Relaxed crystal structures

K3VO4 (Pnma), relaxed in r2SCAN+U:
{"group": "Pnma", "cell": {"a": 11.404, "b": 8.262, "c": 6.163}, "sites": [["K", "4c", 0.0663, 0.25, 0.1405], ["K", "8d", 0.1492, 0.0097, 0.7061], ["V", "4c", 0.3895, 0.25, 0.7849], ["O", "4c", 0.0119, 0.25, 0.5513], ["O", "4c", 0.2662, 0.25, 0.9448], ["O", "8d", 0.1104, 0.5803, 0.1257]]}

K2MgV2O7 (P42/mnm), relaxed in r2SCAN+U:
{"group": "P4_2/mnm", "cell": {"a": 8.371, "c": 11.357}, "sites": [["K", "4f", 0.3542, 0.3542, 0], ["K", "4g", 0.1813, 0.8187, 0], ["Mg", "4d", 0, 0.5, 0.25], ["V", "8j", 0.1421, 0.1421, 0.2114], ["O", "4e", 0, 0, 0.1543], ["O", "8j", 0.1409, 0.1409, 0.3566], ["O", "16k", 0.0891, 0.3241, 0.1568]]}

K2MgV2O7 (P-421m), relaxed in r2SCAN+U:
{"group": "P-42_1m", "cell": {"a": 8.456, "c": 5.586}, "sites": [["K", "4e", 0.3398, 0.1602, 0.5104], ["Mg", "2a", 0, 0, 0], ["V", "4e", 0.1425, 0.3575, 0.9449], ["O", "2c", 0.5, 0, 0.1586], ["O", "4e", 0.1466, 0.3534, 0.24], ["O", "8f", 0.0886, 0.18, 0.8253]]}

K4NaGaV4O14 (P-4), relaxed in r2SCAN+U:
{"group": "P-4", "cell": {"a": 8.604, "c": 5.572}, "sites": [["K", "4h", 0.3343, 0.1573, 0.5067], ["Ga", "1a", 0, 0, 0], ["Na", "1c", 0.5, 0.5, 0], ["V", "4h", 0.1288, 0.3489, 0.9452], ["O", "2g", 0, 0.5, 0.8417], ["O", "4h", 0.137, 0.3466, 0.2407], ["O", "4h", 0.0618, 0.1707, 0.8242], ["O", "4h", 0.2996, 0.3856, 0.8224]]}

K4ZnMnV4O14 (P-4), relaxed in r2SCAN+U:
{"group": "P-4", "cell": {"a": 8.518, "c": 5.559}, "sites": [["K", "4h", 0.3352, 0.1571, 0.5095], ["Zn", "1a", 0, 0, 0], ["Mn", "1c", 0.5, 0.5, 0], ["V", "4h", 0.1386, 0.3557, 0.9462], ["O", "2g", 0, 0.5, 0.8419], ["O", "4h", 0.1439, 0.3531, 0.2426], ["O", "4h", 0.0824, 0.1797, 0.8256], ["O", "4h", 0.3155, 0.4055, 0.8239]]}

K2CuV2O7 (P-421m), relaxed in r2SCAN+U:
{"group": "P-42_1m", "cell": {"a": 8.631, "c": 5.355}, "sites": [["K", "4e", 0.3371, 0.1629, 0.5088], ["Cu", "2a", 0, 0, 0], ["V", "4e", 0.1389, 0.3611, 0.9811], ["O", "2c", 0.5, 0, 0.1371], ["O", "4e", 0.1367, 0.3633, 0.2885], ["O", "8f", 0.0914, 0.1829, 0.8665]]}

K4ZnMnV4O14 (P42/m), relaxed in r2SCAN+U:
{"group": "P4_2/m", "cell": {"a": 8.422, "c": 11.319}, "sites": [["K", "4j", 0.3514, 0.8573, 0], ["K", "4j", 0.1793, 0.3144, 0], ["Zn", "2e", 0, 0, 0.25], ["Mn", "2f", 0.5, 0.5, 0.25], ["V", "8k", 0.1388, 0.6436, 0.2113], ["O", "4i", 0, 0.5, 0.1537], ["O", "8k", 0.1396, 0.6399, 0.3568], ["O", "8k", 0.0835, 0.8248, 0.1568], ["O", "8k", 0.3199, 0.5947, 0.1547]]}

K4ZnMnV4O14 (C2/m), relaxed in r2SCAN+U:
{"group": "C2/m", "cell": {"a": 9.838, "b": 5.728, "c": 14.315, "beta": 93.16}, "sites": [["Zn", "2a", 0, 0, 0], ["Mn", "2c", 0, 0, 0.5], ["K", "4i", 0.6741, 0, 0.094], ["K", "4i", 0.6403, 0, 0.3971], ["V", "4i", 0.3424, 0, 0.1276], ["V", "4i", 0.3114, 0, 0.3734], ["O", "4i", 0.3553, 0, 0.2531], ["O", "4i", 0.1786, 0, 0.0864], ["O", "8j", 0.4184, 0.2382, 0.0849], ["O", "4i", 0.1426, 0, 0.3861], ["O", "8j", 0.3799, 0.2376, 0.4277]]}
